Relaxed structures from a DFT study of atomic Si adsorbed on Si-terminated NbSi2(10-12)

They can include metastable forms and reference structures, such as a clean host or a free molecule. Learned potentials proposed many of the starting structures, and made any amorphous part.

A slab (Nb27Si61), relaxed in rev-vdW-DF2 with the first 45 atoms held:
88
Lattice="14.3393 0 0 -4.658 10.7008 0 0 0 22.5" pbc="T T F"
Si 10.837 1.617 6
Si 6.56 2.243 6.037
Si -0.275 5.184 6
Si 9.787 5.81 6.037
Si 2.952 8.751 6
Si -1.325 9.377 6.037
Si 13.782 0.504 6.487
Si 2.67 4.071 6.487
Si 5.897 7.638 6.487
Nb 8.364 0.541 6.881
Si 4.105 1.081 6.863
Nb 11.592 4.108 6.881
Si 7.332 4.648 6.863
Nb 0.479 7.674 6.881
Si 10.559 8.215 6.863
Nb 0.284 2.986 7.313
Nb 3.511 6.553 7.313
Nb 6.738 10.12 7.313
Nb 1.702 0.082 7.744
Nb 4.929 3.648 7.744
Nb 8.156 7.215 7.744
Si 9.119 3.031 7.763
Si -1.993 6.598 7.763
Si 1.234 10.165 7.763
Si 12.238 1.901 8.138
Si 1.126 5.468 8.138
Si 4.353 9.035 8.138
Si 6.803 2.023 8.588
Si 2.526 2.649 8.626
Si 10.03 5.59 8.588
Si 5.753 6.216 8.626
Si -1.082 9.157 8.588
Si 8.981 9.783 8.626
Si 9.748 0.911 9.076
Si -1.364 4.478 9.076
Si 1.863 8.045 9.076
Nb 4.331 0.947 9.47
Si 0.071 1.487 9.451
Nb 7.558 4.514 9.47
Si 3.298 5.054 9.451
Nb 10.785 8.081 9.47
Si 6.525 8.621 9.451
Nb 10.589 3.393 9.901
Nb -0.523 6.96 9.901
Nb 2.704 10.526 9.901
Nb 12.007 0.482 10.308
Si 5.078 3.427 10.326
Nb 0.886 4.057 10.305
Nb 4.119 7.621 10.325
Si -2.806 10.563 10.318
Si 8.319 7.028 10.354
Si 8.233 2.283 10.706
Si 11.468 5.873 10.721
Si 0.327 9.441 10.706
Si 6.03 6 11.093
Si 12.841 3.062 11.175
Si 1.722 6.613 11.17
Si 4.951 10.178 11.191
Si 2.727 2.45 11.264
Si 9.168 9.554 11.283
Si 9.013 4.878 11.521
Si 5.704 1.343 11.715
Si -2.171 8.47 11.699
Nb 0.314 1.381 12.048
Nb 3.585 4.967 12.071
Nb 6.718 8.483 12.058
Si 10.486 1.89 12.187
Si -0.652 5.447 12.209
Si 2.496 9.087 12.171
Nb 3.353 0.216 12.394
Nb 6.59 3.785 12.429
Nb 9.863 7.326 12.421
Nb 7.958 0.873 12.855
Si 1.194 3.828 12.941
Nb 11.176 4.448 12.885
Nb 0.081 8.018 12.858
Si 12.261 0.194 12.952
Si 4.199 7.474 12.994
Si 4.199 2.616 13.235
Si -3.676 9.757 13.222
Si 6.149 6.126 13.454
Si 12.793 2.585 13.568
Si 1.776 6.251 13.586
Si -2.149 6.88 13.605
Si 4.885 9.754 13.613
Si 1.018 10.45 13.627
Si 8.9 3.132 13.679
Si 8.489 5.483 13.756

A slab (Nb27Si61), relaxed in rev-vdW-DF2 with the first 45 atoms held:
88
Lattice="14.3393 0 0 -4.658 10.7008 0 0 0 22.5" pbc="T T F"
Si 10.837 1.617 6
Si 6.56 2.243 6.037
Si -0.275 5.184 6
Si 9.787 5.81 6.037
Si 2.952 8.751 6
Si -1.325 9.377 6.037
Si 13.782 0.504 6.487
Si 2.67 4.071 6.487
Si 5.897 7.638 6.487
Nb 8.364 0.541 6.881
Si 4.105 1.081 6.863
Nb 11.592 4.108 6.881
Si 7.332 4.648 6.863
Nb 0.479 7.674 6.881
Si 10.559 8.215 6.863
Nb 0.284 2.986 7.313
Nb 3.511 6.553 7.313
Nb 6.738 10.12 7.313
Nb 1.702 0.082 7.744
Nb 4.929 3.648 7.744
Nb 8.156 7.215 7.744
Si 9.119 3.031 7.763
Si -1.993 6.598 7.763
Si 1.234 10.165 7.763
Si 12.238 1.901 8.138
Si 1.126 5.468 8.138
Si 4.353 9.035 8.138
Si 6.803 2.023 8.588
Si 2.526 2.649 8.626
Si 10.03 5.59 8.588
Si 5.753 6.216 8.626
Si -1.082 9.157 8.588
Si 8.981 9.783 8.626
Si 9.748 0.911 9.076
Si -1.364 4.478 9.076
Si 1.863 8.045 9.076
Nb 4.331 0.947 9.47
Si 0.071 1.487 9.451
Nb 7.558 4.514 9.47
Si 3.298 5.054 9.451
Nb 10.785 8.081 9.47
Si 6.525 8.621 9.451
Nb 10.589 3.393 9.901
Nb -0.523 6.96 9.901
Nb 2.704 10.526 9.901
Nb 12.008 0.475 10.313
Si 5.083 3.417 10.32
Nb 0.892 4.065 10.308
Si 8.312 6.995 10.325
Nb 4.116 7.632 10.315
Si -2.801 10.555 10.323
Si 8.187 2.303 10.734
Si 11.45 5.862 10.726
Si 0.332 9.439 10.713
Si 12.829 3.017 11.127
Si 2.72 2.413 11.241
Si 5.956 5.994 11.236
Si 1.727 6.636 11.17
Si 4.945 10.191 11.183
Si 9.187 9.548 11.254
Si 5.724 1.319 11.727
Si 8.945 4.886 11.683
Si -2.182 8.453 11.716
Si 10.394 1.842 11.947
Nb 3.528 4.939 12.043
Nb 0.291 1.37 12.057
Nb 6.76 8.523 12.051
Si -0.648 5.493 12.217
Si 2.567 9.039 12.21
Nb 3.362 0.197 12.407
Nb 6.563 3.783 12.43
Nb 9.81 7.326 12.417
Nb 8.009 0.882 12.914
Si 1.205 3.876 12.93
Nb 11.184 4.427 12.887
Si 4.375 7.306 12.949
Nb 0.075 8.021 12.873
Si 12.292 0.272 12.97
Si 4.189 2.621 13.207
Si 7.422 6.217 13.2
Si -3.69 9.768 13.213
Si -1.152 3.003 13.531
Si 1.776 6.275 13.586
Si -2.21 6.863 13.618
Si 4.854 9.612 13.573
Si 1.037 10.431 13.621
Si 8.794 3.434 13.688
Si 10.592 1.866 14.297

A slab (Nb27Si61), relaxed in rev-vdW-DF2 with the first 45 atoms held:
88
Lattice="14.3393 0 0 -4.658 10.7008 0 0 0 22.5" pbc="T T F"
Si 10.837 1.617 6
Si 6.56 2.243 6.037
Si -0.275 5.184 6
Si 9.787 5.81 6.037
Si 2.952 8.751 6
Si -1.325 9.377 6.037
Si 13.782 0.504 6.487
Si 2.67 4.071 6.487
Si 5.897 7.638 6.487
Nb 8.364 0.541 6.881
Si 4.105 1.081 6.863
Nb 11.592 4.108 6.881
Si 7.332 4.648 6.863
Nb 0.479 7.674 6.881
Si 10.559 8.215 6.863
Nb 0.284 2.986 7.313
Nb 3.511 6.553 7.313
Nb 6.738 10.12 7.313
Nb 1.702 0.082 7.744
Nb 4.929 3.648 7.744
Nb 8.156 7.215 7.744
Si 9.119 3.031 7.763
Si -1.993 6.598 7.763
Si 1.234 10.165 7.763
Si 12.238 1.901 8.138
Si 1.126 5.468 8.138
Si 4.353 9.035 8.138
Si 6.803 2.023 8.588
Si 2.526 2.649 8.626
Si 10.03 5.59 8.588
Si 5.753 6.216 8.626
Si -1.082 9.157 8.588
Si 8.981 9.783 8.626
Si 9.748 0.911 9.076
Si -1.364 4.478 9.076
Si 1.863 8.045 9.076
Nb 4.331 0.947 9.47
Si 0.071 1.487 9.451
Nb 7.558 4.514 9.47
Si 3.298 5.054 9.451
Nb 10.785 8.081 9.47
Si 6.525 8.621 9.451
Nb 10.589 3.393 9.901
Nb -0.523 6.96 9.901
Nb 2.704 10.526 9.901
Nb 12.014 0.49 10.33
Si 5.082 3.428 10.318
Nb 0.893 4.059 10.311
Si 8.312 6.995 10.323
Nb 4.111 7.624 10.302
Si -2.783 10.564 10.317
Si 8.221 2.306 10.709
Si 11.458 5.866 10.707
Si 0.346 9.432 10.71
Si 12.826 3.063 11.182
Si 5.95 6.002 11.237
Si 1.723 6.629 11.174
Si 9.208 9.585 11.21
Si 4.946 10.195 11.164
Si 2.718 2.427 11.261
Si 5.714 1.335 11.7
Si 8.93 4.897 11.717
Si -2.159 8.425 11.69
Nb 3.534 4.947 12.04
Nb 0.293 1.386 12.052
Nb 6.795 8.524 12.057
Si 10.424 1.925 12.212
Si -0.645 5.468 12.222
Si 2.586 9.033 12.214
Nb 3.378 0.193 12.406
Nb 6.571 3.773 12.402
Nb 9.788 7.349 12.411
Nb 7.964 0.889 12.86
Si 1.155 3.805 12.949
Nb 11.183 4.456 12.865
Si 4.418 7.378 12.935
Nb 0.075 8.021 12.866
Si 12.2 0.321 12.983
Si 4.191 2.626 13.215
Si 7.383 6.166 13.223
Si -3.546 9.819 13.188
Si 12.859 2.686 13.601
Si 8.911 3.3 13.617
Si 1.704 6.182 13.574
Si -2.195 6.85 13.604
Si 4.987 9.807 13.57
Si 1.045 10.429 13.591
Si 8.663 9.16 14.094

A slab (Nb27Si61), relaxed in rev-vdW-DF2 with the first 45 atoms held:
88
Lattice="14.3393 0 0 -4.658 10.7008 0 0 0 22.5" pbc="T T F"
Si 10.837 1.617 6
Si 6.56 2.243 6.037
Si -0.275 5.184 6
Si 9.787 5.81 6.037
Si 2.952 8.751 6
Si -1.325 9.377 6.037
Si 13.782 0.504 6.487
Si 2.67 4.071 6.487
Si 5.897 7.638 6.487
Nb 8.364 0.541 6.881
Si 4.105 1.081 6.863
Nb 11.592 4.108 6.881
Si 7.332 4.648 6.863
Nb 0.479 7.674 6.881
Si 10.559 8.215 6.863
Nb 0.284 2.986 7.313
Nb 3.511 6.553 7.313
Nb 6.738 10.12 7.313
Nb 1.702 0.082 7.744
Nb 4.929 3.648 7.744
Nb 8.156 7.215 7.744
Si 9.119 3.031 7.763
Si -1.993 6.598 7.763
Si 1.234 10.165 7.763
Si 12.238 1.901 8.138
Si 1.126 5.468 8.138
Si 4.353 9.035 8.138
Si 6.803 2.023 8.588
Si 2.526 2.649 8.626
Si 10.03 5.59 8.588
Si 5.753 6.216 8.626
Si -1.082 9.157 8.588
Si 8.981 9.783 8.626
Si 9.748 0.911 9.076
Si -1.364 4.478 9.076
Si 1.863 8.045 9.076
Nb 4.331 0.947 9.47
Si 0.071 1.487 9.451
Nb 7.558 4.514 9.47
Si 3.298 5.054 9.451
Nb 10.785 8.081 9.47
Si 6.525 8.621 9.451
Nb 10.589 3.393 9.901
Nb -0.523 6.96 9.901
Nb 2.704 10.526 9.901
Nb 12.008 0.506 10.302
Si 5.093 3.423 10.325
Nb 0.891 4.06 10.302
Si 8.315 7.005 10.322
Nb 4.125 7.625 10.334
Si -2.798 10.558 10.321
Si 8.224 2.3 10.72
Si 11.447 5.872 10.708
Si 0.341 9.432 10.713
Si 2.711 2.414 11.246
Si 12.836 3.06 11.156
Si 1.712 6.632 11.167
Si 9.184 9.56 11.24
Si 4.939 10.177 11.234
Si 5.954 6.004 11.285
Si 5.721 1.321 11.723
Si 8.921 4.886 11.716
Si -2.182 8.465 11.713
Nb 0.296 1.376 12.048
Nb 3.502 4.923 12.014
Nb 6.774 8.527 11.999
Si 10.445 1.945 12.183
Si -0.661 5.476 12.209
Si 2.558 9.047 12.223
Nb 3.36 0.197 12.409
Nb 6.577 3.763 12.417
Nb 9.817 7.329 12.404
Si 12.24 0.362 12.92
Nb 8 0.89 12.877
Si 1.135 3.83 12.93
Nb 11.181 4.474 12.862
Nb 0.075 8.021 12.863
Si 4.194 7.329 12.986
Si 4.19 2.637 13.195
Si -3.705 9.76 13.215
Si 7.364 6.314 13.295
Si 12.943 2.776 13.571
Si 8.918 3.301 13.624
Si 1.744 6.202 13.57
Si -2.198 6.874 13.607
Si 1.044 10.434 13.62
Si 5.404 10.05 13.734
Si 5.815 7.812 14.595

A slab (Nb27Si61), relaxed in rev-vdW-DF2 with the first 45 atoms held:
88
Lattice="14.3393 0 0 -4.658 10.7008 0 0 0 22.5" pbc="T T F"
Si 10.837 1.617 6
Si 6.56 2.243 6.037
Si -0.275 5.184 6
Si 9.787 5.81 6.037
Si 2.952 8.751 6
Si -1.325 9.377 6.037
Si 13.782 0.504 6.487
Si 2.67 4.071 6.487
Si 5.897 7.638 6.487
Nb 8.364 0.541 6.881
Si 4.105 1.081 6.863
Nb 11.592 4.108 6.881
Si 7.332 4.648 6.863
Nb 0.479 7.674 6.881
Si 10.559 8.215 6.863
Nb 0.284 2.986 7.313
Nb 3.511 6.553 7.313
Nb 6.738 10.12 7.313
Nb 1.702 0.082 7.744
Nb 4.929 3.648 7.744
Nb 8.156 7.215 7.744
Si 9.119 3.031 7.763
Si -1.993 6.598 7.763
Si 1.234 10.165 7.763
Si 12.238 1.901 8.138
Si 1.126 5.468 8.138
Si 4.353 9.035 8.138
Si 6.803 2.023 8.588
Si 2.526 2.649 8.626
Si 10.03 5.59 8.588
Si 5.753 6.216 8.626
Si -1.082 9.157 8.588
Si 8.981 9.783 8.626
Si 9.748 0.911 9.076
Si -1.364 4.478 9.076
Si 1.863 8.045 9.076
Nb 4.331 0.947 9.47
Si 0.071 1.487 9.451
Nb 7.558 4.514 9.47
Si 3.298 5.054 9.451
Nb 10.785 8.081 9.47
Si 6.525 8.621 9.451
Nb 10.589 3.393 9.901
Nb -0.523 6.96 9.901
Nb 2.704 10.526 9.901
Nb 12.001 0.496 10.305
Si 5.095 3.42 10.321
Nb 0.889 4.061 10.307
Si 8.312 6.996 10.327
Nb 4.123 7.626 10.31
Si -2.816 10.558 10.315
Si 8.214 2.305 10.718
Si 11.445 5.868 10.716
Si 0.327 9.444 10.733
Si 2.71 2.44 11.229
Si 12.834 3.061 11.183
Si 1.735 6.62 11.168
Si 4.946 10.198 11.174
Si 5.958 6.002 11.258
Si 9.18 9.569 11.254
Si 5.703 1.303 11.722
Si 8.94 4.9 11.711
Si -2.156 8.466 11.659
Nb 0.31 1.373 12.031
Nb 3.548 4.951 12.026
Nb 6.764 8.521 12.038
Si 10.453 1.899 12.212
Si -0.634 5.446 12.217
Si 2.55 9.028 12.203
Nb 3.332 0.217 12.422
Nb 6.589 3.772 12.408
Nb 9.825 7.355 12.425
Si 12.25 0.231 12.942
Nb 7.952 0.882 12.874
Nb 11.195 4.446 12.872
Si 4.369 7.381 12.944
Nb 0.105 7.977 12.865
Si 1.166 3.747 12.955
Si 4.203 2.678 13.159
Si 7.43 6.211 13.209
Si -3.624 9.775 13.234
Si 12.808 2.593 13.582
Si 8.921 3.299 13.608
Si 1.711 6.095 13.568
Si -2.21 6.877 13.561
Si 4.934 9.75 13.571
Si 1.033 10.412 13.702
Si -1.116 9.472 14.613
